Relaxed structures: Pm-3m HoMg(100) on Pnma NiGe(001)

4 cells of HoMg(100) on 3 of NiGe(001), with [011] along [100]; the film is strained by −0.1% and −3.5% in the plane and +2.5% along its normal. The learned potential PET-MAD placed the film on the substrate, for up to three pairs of terminations. DFT then relaxed up to 6 Å on each side of the interface, with the rest of the substrate held and the rest of the film rigid, and the same atoms of each slab alone.

The interface (24 Ge, 16 Ho, 16 Mg and 24 Ni atoms), relaxed in r2SCAN+rVV10:
80
Lattice="0 5.3152 0 -10.2771 0 0 0 0 40.32" pbc="T T F"
Ge -9.416 1.619 7.128
Ge -5.99 1.619 7.128
Ge -2.564 1.619 7.128
Ni -7.705 0.124 7.678
Ni -4.279 0.124 7.678
Ni -0.854 0.124 7.678
Ni -7.705 2.711 8.257
Ni -4.279 2.711 8.257
Ni -0.854 2.711 8.257
Ge -9.418 4.287 8.78
Ge -5.992 4.287 8.78
Ge -2.566 4.287 8.78
Ge -7.705 1.052 9.886
Ge -4.279 1.052 9.886
Ge -0.853 1.052 9.886
Ni -9.419 2.647 10.457
Ni -5.994 2.647 10.457
Ni -2.568 2.647 10.457
Ni -9.418 5.281 11.105
Ni -5.992 5.281 11.105
Ni -2.567 5.281 11.105
Ge -7.707 3.677 11.738
Ge -4.281 3.677 11.738
Ge -0.856 3.677 11.738
Ge -9.46 1.644 12.714
Ge -6.011 1.61 12.744
Ge -2.51 1.627 12.735
Ni -7.814 0.018 13.365
Ni -4.217 0.033 13.354
Ni -0.811 5.312 13.456
Ni -4.249 2.699 13.933
Ni -7.764 2.657 13.975
Ni -0.834 2.666 14.069
Ge -6.022 4.274 14.421
Ge -2.543 4.274 14.733
Ge -9.416 4.247 14.812
Ge -4.13 1.189 15.648
Ge -7.762 1.03 15.686
Ge -0.834 1.008 15.788
Ni -6.051 2.575 15.962
Ni -2.421 2.647 16.454
Ni -9.441 2.633 16.55
Ni -5.793 5.251 16.556
Ni -2.768 5.233 16.987
Ni -9.316 5.278 17.04
Ge -4.553 3.457 17.441
Ge -7.398 3.804 17.495
Ge -0.891 3.939 17.769
Ho -6.401 1.307 18.72
Ho -0.899 1.264 18.845
Ho -9.033 3.861 19.628
Ho -3.103 3.973 19.597
Mg -6.113 3.898 21.106
Mg -3.613 1.314 21.294
Mg -8.733 1.228 21.367
Mg -0.964 3.92 21.656
Ho -6.147 1.258 23.18
Ho -1.03 1.268 23.239
Ho -8.621 3.905 23.33
Ho -3.655 3.936 23.308
Mg -8.716 1.265 25.185
Mg -3.578 1.265 25.185
Mg -6.147 3.923 25.185
Mg -1.008 3.923 25.185
Ho -6.147 1.265 27.115
Ho -1.008 1.265 27.115
Ho -8.716 3.923 27.115
Ho -3.578 3.923 27.115
Mg -8.714 1.265 29.058
Mg -3.576 1.265 29.058
Mg -6.145 3.923 29.058
Mg -1.007 3.923 29.058
Ho -6.146 1.263 31.033
Ho -1.008 1.263 31.033
Ho -8.716 3.921 31.033
Ho -3.577 3.921 31.033
Mg -8.714 1.264 33.057
Mg -3.576 1.264 33.057
Mg -6.145 3.922 33.057
Mg -1.006 3.922 33.057

The strained slab of Pm-3m HoMg(100) alone (16 Ho and 16 Mg atoms), relaxed in r2SCAN+rVV10:
32
Lattice="0 5.3152 0 -10.2771 0 0 0 0 26.88" pbc="T T F"
Ho -6.177 1.331 6.732
Ho -1.038 1.331 6.732
Ho -8.746 3.989 6.732
Ho -3.607 3.989 6.732
Mg -8.746 1.331 8.576
Mg -3.607 1.331 8.576
Mg -6.177 3.989 8.576
Mg -1.038 3.989 8.576
Ho -6.177 1.331 10.469
Ho -1.038 1.331 10.469
Ho -8.746 3.989 10.469
Ho -3.608 3.989 10.469
Mg -8.746 1.331 12.425
Mg -3.608 1.331 12.425
Mg -6.177 3.989 12.425
Mg -1.038 3.989 12.425
Ho -6.177 1.331 14.354
Ho -1.038 1.331 14.354
Ho -8.746 3.989 14.354
Ho -3.608 3.989 14.354
Mg -8.744 1.331 16.298
Mg -3.606 1.331 16.298
Mg -6.175 3.989 16.298
Mg -1.036 3.989 16.298
Ho -6.176 1.329 18.273
Ho -1.038 1.329 18.273
Ho -8.746 3.987 18.273
Ho -3.607 3.987 18.273
Mg -8.744 1.33 20.296
Mg -3.606 1.33 20.296
Mg -6.175 3.988 20.296
Mg -1.036 3.988 20.296

The interface (24 Ge, 16 Ho, 16 Mg and 24 Ni atoms), relaxed in r2SCAN+rVV10:
80
Lattice="0 5.3152 0 -10.2771 0 0 0 0 40.32" pbc="T T F"
Ge -9.416 1.619 7.441
Ge -5.99 1.619 7.441
Ge -2.564 1.619 7.441
Ni -7.705 0.124 7.992
Ni -4.279 0.124 7.992
Ni -0.854 0.124 7.992
Ni -7.705 2.711 8.571
Ni -4.279 2.711 8.571
Ni -0.854 2.711 8.571
Ge -9.418 4.287 9.094
Ge -5.992 4.287 9.094
Ge -2.566 4.287 9.094
Ge -7.705 1.052 10.2
Ge -4.279 1.052 10.2
Ge -0.853 1.052 10.2
Ni -9.419 2.647 10.77
Ni -5.994 2.647 10.77
Ni -2.568 2.647 10.77
Ni -9.418 5.281 11.419
Ni -5.992 5.281 11.419
Ni -2.567 5.281 11.419
Ge -7.707 3.677 12.052
Ge -4.281 3.677 12.052
Ge -0.856 3.677 12.052
Ge -9.442 1.627 13.043
Ge -5.97 1.627 13.043
Ge -2.568 1.631 13.032
Ni -7.706 0.036 13.644
Ni -4.247 0.004 13.723
Ni -0.889 0.004 13.723
Ni -7.706 2.709 14.275
Ni -4.253 2.659 14.31
Ni -0.882 2.659 14.31
Ge -9.41 4.298 14.961
Ge -6.002 4.298 14.961
Ge -2.568 4.235 15.059
Ge -7.706 1.135 15.923
Ge -4.274 0.977 16.008
Ge -0.862 0.977 16.008
Ni -9.545 2.572 16.462
Ni -5.867 2.572 16.462
Ni -2.568 2.656 16.78
Ni -9.124 5.176 17.218
Ni -6.289 5.176 17.218
Ni -2.568 5.269 17.272
Ge -4.487 3.86 17.891
Ge -0.649 3.86 17.891
Mg -7.706 2.931 18.231
Mg -4.764 1.331 18.812
Mg -0.372 1.331 18.812
Ge -7.706 0.192 19.09
Mg -2.567 4.102 19.628
Ho -9.913 4.182 20.777
Ho -5.499 4.182 20.777
Ho -2.568 1.433 21.285
Ho -7.706 1.594 21.436
Mg -2.567 4.118 22.966
Mg -5.099 1.513 23.092
Mg -0.036 1.513 23.091
Mg -7.706 4.217 23.199
Ho -7.706 1.513 25.007
Ho -2.568 1.513 25.007
Ho -10.275 4.171 25.007
Ho -5.137 4.171 25.007
Mg -10.275 1.513 26.937
Mg -5.137 1.513 26.937
Mg -7.706 4.171 26.937
Mg -2.568 4.171 26.937
Ho -7.709 1.514 28.9
Ho -2.57 1.514 28.9
Ho -5.14 4.171 28.9
Ho -0.001 4.171 28.9
Mg -10.274 1.516 30.865
Mg -5.136 1.516 30.865
Mg -7.705 4.173 30.865
Mg -2.567 4.173 30.865
Ho -7.705 1.513 32.776
Ho -2.566 1.513 32.776
Ho -10.274 4.171 32.776
Ho -5.136 4.171 32.776

The strained slab of Pm-3m HoMg(100) alone (16 Ho and 16 Mg atoms), relaxed in r2SCAN+rVV10:
32
Lattice="0 5.3152 0 -10.2771 0 0 0 0 26.88" pbc="T T F"
Mg -10.274 1.492 6.625
Mg -5.134 1.491 6.624
Mg -7.703 4.15 6.624
Mg -2.564 4.149 6.625
Ho -7.703 1.492 8.662
Ho -2.565 1.492 8.663
Ho -10.272 4.149 8.663
Ho -5.135 4.149 8.662
Mg -10.274 1.492 10.613
Mg -5.135 1.492 10.613
Mg -7.704 4.15 10.613
Mg -2.566 4.15 10.613
Ho -7.705 1.492 12.532
Ho -2.567 1.492 12.532
Ho -10.274 4.15 12.532
Ho -5.136 4.15 12.532
Mg -10.274 1.492 14.462
Mg -5.136 1.492 14.462
Mg -7.705 4.15 14.462
Mg -2.567 4.15 14.462
Ho -7.708 1.492 16.425
Ho -2.569 1.492 16.425
Ho -5.138 4.15 16.425
Ho 0 4.15 16.425
Mg -10.273 1.494 18.39
Mg -5.135 1.494 18.39
Mg -7.704 4.152 18.39
Mg -2.565 4.152 18.39
Ho -7.704 1.492 20.301
Ho -2.565 1.492 20.301
Ho -10.273 4.15 20.301
Ho -5.135 4.15 20.301
